Relaxed structures: Pnma BaCu2Se2(001) on R-3c Al2O3(11-23)

2 cells of BaCu2Se2(001) on 2 of Al2O3(11-23), with [010] along [3-2-1-1]; the film is strained by +4.8% and −2.6% in the plane and −0.5% along its normal. The learned potential PET-MAD placed the film on the substrate, for up to three pairs of terminations. DFT then relaxed up to 6 Å on each side of the interface, with the rest of the substrate held and the rest of the film rigid, and the same atoms of each slab alone.

The interface (64 Al, 20 Ba, 40 Cu, 96 O and 40 Se atoms), relaxed in r2SCAN+rVV10:
260
Lattice="-2.9097 7.9246 0 -10.229 0 0 0 0 56" pbc="T T F"
Al -5.813 0.337 6.503
Al -0.699 0.337 6.503
O -7.489 0.616 6.513
O -2.375 0.616 6.513
O -6.798 3.357 6.673
O -1.683 3.357 6.673
O -11.247 5.739 6.698
O -6.132 5.739 6.698
O -9.153 3.881 6.784
O -4.039 3.881 6.784
Al -7.748 4.957 6.857
Al -2.634 4.957 6.857
O -8.63 6.601 6.93
O -3.515 6.601 6.93
O -9.819 1.463 7.011
O -4.705 1.463 7.011
Al -8.183 2.3 6.998
Al -3.068 2.3 6.998
Al -10.634 4.222 7.688
Al -5.519 4.222 7.688
Al -10.568 6.993 7.711
Al -5.453 6.993 7.711
O -7.453 4.918 8.681
O -2.339 4.918 8.681
O -8.221 2.165 8.84
O -3.106 2.165 8.84
O -11.852 7.645 8.819
O -6.737 7.645 8.819
O -6.328 0.231 8.944
O -1.214 0.231 8.944
Al -9.975 1.388 8.871
Al -4.86 1.388 8.871
O -9.946 5.72 8.985
O -4.831 5.72 8.985
Al -8.204 6.515 9.064
Al -3.09 6.515 9.064
O -10.776 3.009 9.158
O -5.661 3.009 9.158
Al -7.439 3.528 9.826
Al -2.324 3.528 9.826
Al -7.76 0.737 10.055
Al -2.645 0.737 10.055
O -9.59 1.24 10.72
O -4.476 1.24 10.72
O -8.905 4.016 10.878
O -3.791 4.016 10.878
Al -10.02 5.634 10.878
Al -4.905 5.634 10.878
O -8.23 6.443 10.878
O -3.115 6.443 10.878
O -7.023 2.07 11.112
O -1.909 2.07 11.112
Al -10.348 2.879 11.111
Al -5.233 2.879 11.111
O -11.462 4.497 11.112
O -6.348 4.497 11.112
O -10.787 7.27 11.281
O -5.673 7.27 11.281
Al -12.577 7.768 11.919
Al -7.463 7.768 11.919
Al -7.79 5.013 12.151
Al -2.676 5.013 12.151
O -9.58 5.512 12.789
O -4.466 5.512 12.789
O -5.995 0.361 12.958
O -0.881 0.361 12.958
Al -7.11 1.978 12.959
Al -1.996 1.978 12.959
O -10.435 2.788 12.958
O -5.32 2.788 12.958
O -8.553 0.841 13.192
O -3.438 0.841 13.192
O -12.138 6.339 13.192
O -7.023 6.339 13.192
Al -10.348 7.148 13.192
Al -5.233 7.148 13.192
O -7.878 3.615 13.361
O -2.763 3.615 13.361
Al -9.668 4.113 13.999
Al -4.553 4.113 13.999
Al -9.995 1.358 14.232
Al -4.881 1.358 14.232
O -6.671 1.856 14.87
O -1.556 1.856 14.87
O -11.11 4.63 15.039
O -5.995 4.63 15.039
Al -12.225 6.247 15.04
Al -7.11 6.247 15.04
O -10.435 7.057 15.039
O -5.32 7.057 15.039
O -9.228 2.683 15.273
O -4.114 2.683 15.273
Al -7.438 3.492 15.272
Al -2.323 3.492 15.272
O -8.553 5.11 15.273
O -3.438 5.11 15.273
O -12.992 7.884 15.442
O -7.878 7.884 15.442
Al -6.758 0.457 16.08
Al -1.643 0.457 16.08
Al -9.995 5.627 16.313
Al -4.881 5.627 16.313
O -11.785 6.125 16.95
O -6.671 6.125 16.95
O -8.2 0.974 17.12
O -3.086 0.974 17.12
Al -9.315 2.592 17.12
Al -4.201 2.592 17.12
O -7.525 3.401 17.12
O -2.411 3.401 17.12
O -5.638 1.456 17.349
O -9.211 6.945 17.343
O -4.101 6.948 17.35
O -10.757 1.456 17.351
Al -12.545 7.77 17.375
Al -7.429 7.769 17.369
O -10.079 4.225 17.521
O -4.96 4.228 17.522
Al -11.882 4.734 18.173
Al -6.758 4.725 18.161
Al -7.097 1.956 18.395
Al -1.976 1.962 18.392
O -8.888 2.457 19.064
O -3.76 2.467 19.064
O -8.196 5.243 19.207
O -3.086 5.247 19.231
Al -9.283 6.841 19.171
Al -4.156 6.846 19.185
O -12.646 7.694 19.24
O -7.493 7.683 19.234
O -6.311 3.285 19.415
O -1.207 3.282 19.427
Al -9.654 4.097 19.414
Al -4.536 4.104 19.432
O -10.749 5.729 19.416
O -5.622 5.734 19.422
O -7.121 0.546 19.537
O -2.025 0.555 19.579
Al -3.863 1.13 20.345
Al -9.025 1.124 20.391
Al -12.105 6.284 20.549
Al -7.008 6.278 20.496
O -8.841 6.739 21.146
O -3.718 6.751 21.207
Al -6.372 3.194 21.251
Al -1.28 3.21 21.271
O -4.718 4.04 21.28
O -9.836 4.058 21.254
Al -6.811 0.429 21.355
Al -1.651 0.46 21.402
O -5.348 1.524 21.377
O -10.455 1.585 21.482
O -7.775 2.046 21.493
O -11.348 7.589 21.502
O -2.653 2.028 21.564
O -6.226 7.549 21.552
O -7.169 4.814 21.671
O -2.057 4.814 21.729
Al -8.859 5.211 22.103
Al -3.732 5.193 22.125
Cu -4.292 1.825 23.029
Cu -9.071 2.455 23.042
Cu -6.276 7.442 23.645
Cu -6.479 4.896 23.906
Se -6.776 2.512 24.197
Se -8.507 6.203 24.262
Cu -10.139 4.347 24.361
Se -4.309 5.852 24.373
Cu -10.944 2.16 24.799
Cu -4.574 3.489 24.828
Se -3.052 1.582 24.93
Cu -12.493 6.675 25.535
Se -9.783 0.884 26.483
Se -11.346 4.849 26.478
Ba -6.554 0.182 26.582
Ba -8.134 3.976 26.681
Ba -2.291 2.013 28.07
Ba -3.828 5.941 28.148
Se -5.426 2.877 28.233
Se -6.921 6.795 28.249
Cu -9.227 1.219 28.847
Cu -10.682 5.181 28.847
Cu -5.287 0.644 29.562
Se -9.036 3.566 29.607
Cu -6.742 4.606 29.562
Se -10.491 7.528 29.607
Se -0.863 0.346 30.449
Se -2.317 4.309 30.449
Cu -4.611 3.271 30.494
Cu -6.066 7.234 30.494
Cu -10.9 2.696 31.213
Cu -12.355 6.659 31.213
Se -4.406 1.077 31.831
Se -5.861 5.04 31.831
Ba -7.583 1.915 31.918
Ba -9.038 5.877 31.918
Ba -3.196 3.895 33.484
Ba -4.651 7.857 33.484
Se -10.246 3.063 33.57
Se -11.701 7.026 33.57
Cu -5.058 0.712 34.193
Cu -6.513 4.674 34.193
Cu -9 1.293 34.908
Cu -10.455 5.255 34.908
Se -6.705 2.326 34.954
Se -8.159 6.288 34.954
Se -3.194 1.588 35.794
Cu -11.126 2.624 35.839
Se -4.649 5.55 35.794
Cu -12.581 6.587 35.839
Cu -4.84 3.202 36.556
Cu -6.295 7.164 36.556
Se -9.881 0.852 37.177
Se -11.336 4.814 37.177
Ba -6.703 0.018 37.264
Ba -8.158 3.98 37.264
Ba -2.314 2.003 38.83
Ba -3.769 5.965 38.83
Se -5.492 2.835 38.918
Se -6.947 6.798 38.918
Cu -9.227 1.219 39.539
Cu -10.682 5.181 39.539
Cu -5.287 0.644 40.254
Se -9.036 3.566 40.299
Cu -6.742 4.606 40.254
Se -10.491 7.528 40.299
Se -0.863 0.346 41.142
Se -2.317 4.309 41.142
Cu -4.611 3.271 41.186
Cu -6.066 7.234 41.186
Cu -10.9 2.696 41.905
Cu -12.355 6.659 41.905
Se -4.406 1.077 42.523
Se -5.861 5.04 42.523
Ba -7.583 1.915 42.61
Ba -9.038 5.877 42.61
Ba -3.196 3.895 44.177
Ba -4.651 7.857 44.177
Se -10.246 3.063 44.263
Se -11.701 7.026 44.263
Cu -5.128 0.705 44.844
Cu -6.583 4.667 44.844
Cu -9.056 1.295 45.616
Cu -10.51 5.257 45.616
Se -6.749 2.351 45.668
Se -8.204 6.313 45.668
Se -3.184 1.611 46.391
Se -4.639 5.573 46.391
Cu -11.091 2.634 46.569
Cu -12.545 6.597 46.569
Cu -4.896 3.193 47.19
Cu -6.351 7.155 47.19
Se -9.825 0.853 47.943
Se -11.28 4.815 47.943
Ba -6.615 0.147 48.044
Ba -8.07 4.109 48.044
Ba -2.502 1.809 49.314
Ba -3.957 5.771 49.314
Se -5.425 2.956 49.527
Se -6.88 6.918 49.527

The strained slab of Pnma BaCu2Se2(001) alone (20 Ba, 40 Cu and 40 Se atoms), relaxed in r2SCAN+rVV10:
100
Lattice="-2.9097 7.9246 0 -10.229 0 0 0 0 40.32" pbc="T T F"
Se -6.931 2.587 7.27
Se -8.386 6.549 7.27
Cu -5.109 1.012 7.48
Cu -6.563 4.973 7.48
Cu -8.773 1.763 8.297
Cu -10.228 5.728 8.297
Cu -4.777 3.368 8.385
Cu -6.236 7.329 8.384
Se -3.038 1.758 8.506
Se -4.494 5.722 8.505
Cu -11.09 2.671 8.999
Cu -12.545 6.634 8.998
Se -9.845 0.857 10.093
Se -11.3 4.819 10.093
Ba -6.496 0.263 10.194
Ba -7.952 4.225 10.194
Ba -2.406 1.958 11.73
Ba -3.861 5.92 11.73
Se -5.471 2.892 11.867
Se -6.925 6.855 11.867
Cu -9.209 1.252 12.443
Cu -10.664 5.215 12.443
Cu -5.269 0.677 13.158
Se -9.019 3.599 13.202
Cu -6.724 4.64 13.158
Se -10.473 7.561 13.202
Se -0.845 0.38 14.045
Se -2.3 4.342 14.045
Cu -4.594 3.305 14.089
Cu -6.048 7.267 14.089
Cu -10.882 2.73 14.809
Cu -12.337 6.692 14.809
Se -4.388 1.111 15.426
Se -5.843 5.073 15.426
Ba -7.565 1.948 15.513
Ba -9.02 5.91 15.513
Ba -3.179 3.929 17.08
Ba -4.633 7.891 17.08
Se -10.229 3.097 17.166
Se -11.683 7.059 17.166
Cu -5.04 0.745 17.789
Cu -6.495 4.707 17.789
Cu -8.982 1.327 18.504
Se -6.687 2.359 18.549
Cu -10.437 5.289 18.504
Se -8.142 6.321 18.549
Se -3.176 1.622 19.389
Cu -11.109 2.658 19.435
Se -4.631 5.584 19.389
Cu -12.563 6.62 19.435
Cu -4.823 3.235 20.152
Cu -6.278 7.197 20.152
Se -9.864 0.886 20.773
Se -11.319 4.848 20.773
Ba -6.685 0.052 20.86
Ba -8.14 4.014 20.86
Ba -2.297 2.037 22.426
Ba -3.752 5.999 22.426
Se -5.474 2.869 22.513
Se -6.929 6.831 22.513
Cu -9.209 1.252 23.135
Cu -10.664 5.215 23.135
Cu -5.269 0.677 23.85
Cu -6.724 4.64 23.85
Se -9.019 3.599 23.895
Se -10.473 7.561 23.895
Se -0.845 0.38 24.737
Se -2.3 4.342 24.737
Cu -4.594 3.305 24.782
Cu -6.048 7.267 24.782
Cu -10.882 2.73 25.501
Cu -12.337 6.692 25.501
Se -4.388 1.111 26.119
Se -5.843 5.073 26.119
Ba -7.565 1.948 26.206
Ba -9.02 5.91 26.206
Ba -3.179 3.929 27.772
Ba -4.633 7.891 27.772
Se -10.229 3.097 27.858
Se -11.683 7.059 27.858
Cu -5.111 0.739 28.439
Cu -6.566 4.701 28.439
Cu -9.038 1.328 29.212
Cu -10.493 5.291 29.212
Se -6.731 2.384 29.263
Se -8.186 6.347 29.263
Se -3.167 1.645 29.986
Se -4.621 5.607 29.986
Cu -11.073 2.668 30.164
Cu -12.528 6.63 30.164
Cu -4.879 3.226 30.786
Cu -6.333 7.189 30.786
Se -9.808 0.886 31.539
Se -11.263 4.849 31.539
Ba -6.598 0.18 31.64
Ba -8.053 4.143 31.64
Ba -2.484 1.843 32.909
Ba -3.939 5.805 32.909
Se -5.408 2.99 33.123
Se -6.863 6.952 33.123

The interface (64 Al, 20 Ba, 40 Cu, 96 O and 40 Se atoms), relaxed in r2SCAN+rVV10:
260
Lattice="-2.9097 7.9246 0 -10.229 0 0 0 0 57.6" pbc="T T F"
Al -5.813 0.337 7.223
Al -0.699 0.337 7.223
O -7.489 0.616 7.233
O -2.375 0.616 7.233
O -6.798 3.357 7.393
O -1.683 3.357 7.393
O -11.247 5.739 7.417
O -6.132 5.739 7.417
O -9.153 3.881 7.504
O -4.039 3.881 7.504
Al -7.748 4.957 7.577
Al -2.634 4.957 7.577
O -8.63 6.601 7.65
O -3.515 6.601 7.65
O -9.819 1.463 7.73
O -4.705 1.463 7.73
Al -8.183 2.3 7.718
Al -3.068 2.3 7.718
Al -10.634 4.222 8.408
Al -5.519 4.222 8.408
Al -10.568 6.993 8.431
Al -5.453 6.993 8.431
O -7.453 4.918 9.401
O -2.339 4.918 9.401
O -11.852 7.645 9.539
O -6.737 7.645 9.539
Al -9.975 1.388 9.591
Al -4.86 1.388 9.591
O -8.221 2.165 9.559
O -3.106 2.165 9.559
O -6.328 0.231 9.664
O -1.214 0.231 9.664
O -9.946 5.72 9.705
O -4.831 5.72 9.705
Al -8.204 6.515 9.784
Al -3.09 6.515 9.784
O -10.776 3.009 9.878
O -5.661 3.009 9.878
Al -7.439 3.528 10.546
Al -2.324 3.528 10.546
Al -7.76 0.737 10.775
Al -2.645 0.737 10.775
O -9.59 1.24 11.44
O -4.476 1.24 11.44
O -8.905 4.016 11.597
O -3.791 4.016 11.597
Al -10.02 5.634 11.598
Al -4.905 5.634 11.598
O -8.23 6.443 11.597
O -3.115 6.443 11.597
O -7.023 2.07 11.832
O -1.909 2.07 11.832
Al -10.348 2.879 11.831
Al -5.233 2.879 11.831
O -11.462 4.497 11.832
O -6.348 4.497 11.832
O -10.787 7.27 12.001
O -5.673 7.27 12.001
Al -12.577 7.768 12.639
Al -7.463 7.768 12.639
Al -7.79 5.013 12.871
Al -2.676 5.013 12.871
O -9.58 5.512 13.509
O -4.466 5.512 13.509
O -5.995 0.361 13.678
O -0.881 0.361 13.678
Al -7.11 1.978 13.679
Al -1.996 1.978 13.679
O -10.435 2.788 13.678
O -5.32 2.788 13.678
O -8.553 0.841 13.912
O -3.438 0.841 13.912
O -12.138 6.339 13.912
O -7.023 6.339 13.912
Al -10.348 7.148 13.911
Al -5.233 7.148 13.911
O -7.878 3.615 14.081
O -2.763 3.615 14.081
Al -9.668 4.113 14.719
Al -4.553 4.113 14.719
Al -9.995 1.358 14.952
Al -4.881 1.358 14.952
O -6.671 1.856 15.59
O -1.556 1.856 15.59
O -11.11 4.63 15.759
O -5.995 4.63 15.759
Al -12.225 6.247 15.759
Al -7.11 6.247 15.759
O -10.435 7.057 15.759
O -5.32 7.057 15.759
O -9.228 2.683 15.993
O -4.114 2.683 15.993
Al -7.438 3.492 15.992
Al -2.323 3.492 15.992
O -8.553 5.11 15.993
O -3.438 5.11 15.993
O -12.992 7.884 16.162
O -7.878 7.884 16.162
Al -6.758 0.457 16.8
Al -1.643 0.457 16.8
Al -9.995 5.627 17.032
Al -4.881 5.627 17.032
O -11.785 6.125 17.67
O -6.671 6.125 17.67
O -8.2 0.974 17.839
O -3.086 0.974 17.839
Al -9.315 2.592 17.84
Al -4.201 2.592 17.84
O -7.525 3.401 17.839
O -2.411 3.401 17.839
O -5.641 1.449 18.075
O -10.752 1.458 18.078
O -9.217 6.944 18.059
O -4.099 6.95 18.063
Al -12.547 7.769 18.094
Al -7.428 7.77 18.093
O -4.964 4.219 18.233
O -10.073 4.228 18.251
Al -11.871 4.723 18.87
Al -6.76 4.722 18.884
Al -7.099 1.949 19.113
Al -1.984 1.943 19.12
O -8.872 2.47 19.822
O -3.758 2.458 19.796
O -3.073 5.241 19.896
Al -9.283 6.84 19.872
Al -4.171 6.842 19.896
O -8.21 5.249 19.959
O -12.618 7.7 19.959
O -7.545 7.676 19.966
O -11.429 3.288 20.138
O -6.308 3.26 20.124
Al -4.523 4.107 20.137
O -5.632 5.72 20.107
Al -9.66 4.101 20.184
O -10.729 5.732 20.157
O -7.15 0.536 20.287
O -2.027 0.538 20.279
Al -3.874 1.14 21.125
Al -9.027 1.157 21.138
Al -12.148 6.299 21.198
Al -6.986 6.266 21.212
O -3.739 6.682 21.824
Al -6.335 3.163 21.945
Al -1.34 3.192 21.94
O -4.697 4.026 21.965
O -8.845 6.736 22.042
Al -6.808 0.442 22.068
Al -1.665 0.386 22.139
O -10.489 1.547 22.13
O -9.847 4.023 22.081
O -5.357 1.51 22.176
O -6.27 7.56 22.214
O -2.64 1.985 22.299
O -7.101 4.782 22.341
O -11.38 7.576 22.294
O -7.739 2.034 22.362
O -2.035 4.875 22.38
Al -8.729 5.131 22.849
Al -3.74 5.138 22.887
Ba -4.16 0.685 24.495
Ba -9.605 2.141 24.507
Se -4.289 7.167 24.68
Ba -11.477 6.302 24.775
Se -3.032 3.619 24.913
Se -8.618 5.212 25.218
Se -6.976 1.3 26.199
Ba -5.659 4.526 26.409
Cu -3.773 7.65 26.99
Cu -2.289 3.811 27.152
Se -10.784 2.084 27.649
Cu -8.42 2.399 27.834
Se -12.203 6.157 27.835
Cu -10.205 7.513 27.848
Cu -6.174 1.71 28.605
Se -5.631 6.876 28.561
Se -4.06 2.917 28.683
Cu -7.78 5.783 28.997
Cu -2.444 1.241 29.306
Cu -4.044 5.235 29.407
Se -7.676 3.534 29.886
Se -9.109 7.519 30.018
Ba -10.834 4.362 30.051
Ba -9.475 0.402 30.161
Se -1.799 1.633 31.745
Ba -4.978 2.465 31.659
Se -3.254 5.596 31.745
Ba -6.433 6.427 31.659
Cu -8.295 3.244 32.368
Cu -9.75 7.206 32.368
Se -8.486 0.895 33.128
Cu -2.007 3.825 33.083
Se -9.941 4.858 33.128
Cu -3.462 7.787 33.083
Se -4.976 0.158 33.969
Cu -2.679 1.194 34.014
Se -6.431 4.12 33.969
Cu -4.134 5.157 34.014
Cu -6.622 1.771 34.731
Cu -8.077 5.734 34.731
Ba -9.94 2.55 35.439
Se -2.889 3.384 35.352
Ba -11.394 6.512 35.439
Se -4.344 7.346 35.352
Ba -4.096 0.573 37.005
Ba -5.551 4.535 37.005
Se -7.274 1.405 37.092
Se -8.729 5.367 37.092
Cu -2.235 3.751 37.714
Cu -3.689 7.713 37.714
Cu -8.524 3.176 38.429
Cu -9.978 7.138 38.429
Se -10.818 2.135 38.474
Se -12.273 6.098 38.474
Se -4.099 2.879 39.316
Se -5.554 6.841 39.316
Cu -6.393 1.841 39.361
Cu -7.848 5.803 39.361
Cu -2.453 1.266 40.08
Cu -3.908 5.228 40.08
Se -7.642 3.609 40.698
Se -9.097 7.572 40.698
Ba -9.365 0.484 40.785
Ba -10.82 4.447 40.785
Se -1.799 1.633 42.437
Ba -4.978 2.465 42.352
Se -3.254 5.596 42.437
Ba -6.433 6.427 42.352
Cu -8.295 3.244 43.06
Cu -9.75 7.206 43.06
Se -8.486 0.895 43.821
Cu -2.007 3.825 43.775
Se -9.941 4.858 43.821
Cu -3.462 7.787 43.775
Se -4.976 0.158 44.661
Cu -2.679 1.194 44.706
Se -6.431 4.12 44.661
Cu -4.134 5.157 44.706
Cu -6.622 1.771 45.423
Cu -8.077 5.734 45.423
Ba -10.033 2.504 46.08
Se -2.876 3.445 46.074
Ba -11.488 6.467 46.08
Se -4.331 7.408 46.074
Ba -3.994 0.737 47.634
Ba -5.449 4.699 47.634
Se -7.3 1.392 47.76
Se -8.755 5.354 47.76
Cu -2.104 3.886 48.569
Cu -3.559 7.848 48.569
Cu -8.548 3.199 48.788
Cu -10.003 7.161 48.788
Se -10.724 2.236 49.234
Se -12.179 6.199 49.234
Cu -6.177 2.201 49.563
Cu -7.632 6.163 49.563
Cu -2.436 1.338 50.234
Cu -3.891 5.3 50.234
Se -4.224 2.951 50.4
Se -5.679 6.913 50.4

The strained slab of Pnma BaCu2Se2(001) alone (20 Ba, 40 Cu and 40 Se atoms), relaxed in r2SCAN+rVV10:
100
Lattice="-2.9097 7.9246 0 -10.229 0 0 0 0 40.32" pbc="T T F"
Se -2.816 3.499 7.34
Se -4.271 7.462 7.34
Ba -10.133 2.36 7.541
Ba -11.588 6.322 7.541
Ba -3.995 0.7 8.812
Ba -5.449 4.662 8.812
Se -7.236 1.364 8.886
Se -8.691 5.327 8.886
Cu -2.284 3.742 9.681
Cu -3.739 7.704 9.682
Cu -8.448 3.193 10.284
Cu -9.904 7.154 10.285
Se -10.793 2.155 10.478
Se -12.248 6.117 10.479
Cu -6.457 1.814 11.188
Se -4.153 2.88 11.201
Cu -7.913 5.775 11.188
Se -5.609 6.841 11.201
Cu -2.499 1.241 11.98
Cu -3.955 5.203 11.981
Se -7.618 3.595 12.588
Se -9.072 7.557 12.588
Ba -9.328 0.488 12.704
Ba -10.784 4.45 12.704
Ba -4.985 2.446 14.241
Ba -6.44 6.409 14.241
Se -1.806 1.615 14.327
Se -3.261 5.577 14.327
Cu -8.302 3.225 14.95
Cu -9.757 7.188 14.95
Se -8.494 0.877 15.71
Cu -2.015 3.807 15.665
Se -9.948 4.839 15.71
Cu -3.469 7.769 15.665
Se -4.983 0.14 16.551
Cu -2.686 1.176 16.596
Se -6.438 4.102 16.551
Cu -4.141 5.138 16.596
Cu -6.629 1.753 17.313
Cu -8.084 5.715 17.313
Se -2.896 3.366 17.934
Se -4.351 7.328 17.934
Ba -9.947 2.532 18.021
Ba -11.402 6.494 18.021
Ba -4.104 0.554 19.587
Ba -5.558 4.517 19.587
Se -7.281 1.387 19.674
Se -8.736 5.349 19.674
Cu -2.242 3.732 20.296
Cu -3.696 7.695 20.296
Cu -8.531 3.157 21.011
Cu -9.985 7.12 21.011
Se -10.825 2.117 21.056
Se -12.28 6.079 21.056
Cu -6.4 1.823 21.943
Se -4.106 2.86 21.898
Cu -7.855 5.785 21.943
Se -5.561 6.822 21.898
Cu -2.46 1.248 22.662
Cu -3.915 5.21 22.662
Se -7.649 3.591 23.28
Se -9.104 7.553 23.28
Ba -9.372 0.466 23.367
Ba -10.827 4.428 23.367
Ba -4.985 2.446 24.934
Ba -6.44 6.409 24.934
Se -1.806 1.615 25.02
Se -3.261 5.577 25.02
Cu -8.302 3.225 25.642
Cu -9.757 7.188 25.642
Se -8.494 0.877 26.403
Cu -2.015 3.807 26.358
Se -9.948 4.839 26.403
Cu -3.469 7.769 26.358
Se -4.983 0.14 27.243
Se -6.438 4.102 27.243
Cu -2.686 1.176 27.288
Cu -4.141 5.138 27.288
Cu -6.629 1.753 28.005
Cu -8.084 5.715 28.005
Ba -10.04 2.486 28.662
Se -2.883 3.427 28.656
Ba -11.495 6.448 28.662
Se -4.338 7.389 28.656
Ba -4.001 0.719 30.216
Ba -5.456 4.681 30.216
Se -7.307 1.374 30.342
Se -8.762 5.336 30.342
Cu -2.111 3.867 31.151
Cu -3.566 7.829 31.151
Cu -8.556 3.18 31.37
Cu -10.01 7.143 31.37
Se -10.731 2.218 31.816
Se -12.186 6.18 31.816
Cu -6.184 2.183 32.145
Cu -7.639 6.145 32.145
Cu -2.443 1.32 32.816
Cu -3.898 5.282 32.816
Se -4.231 2.933 32.982
Se -5.686 6.895 32.982
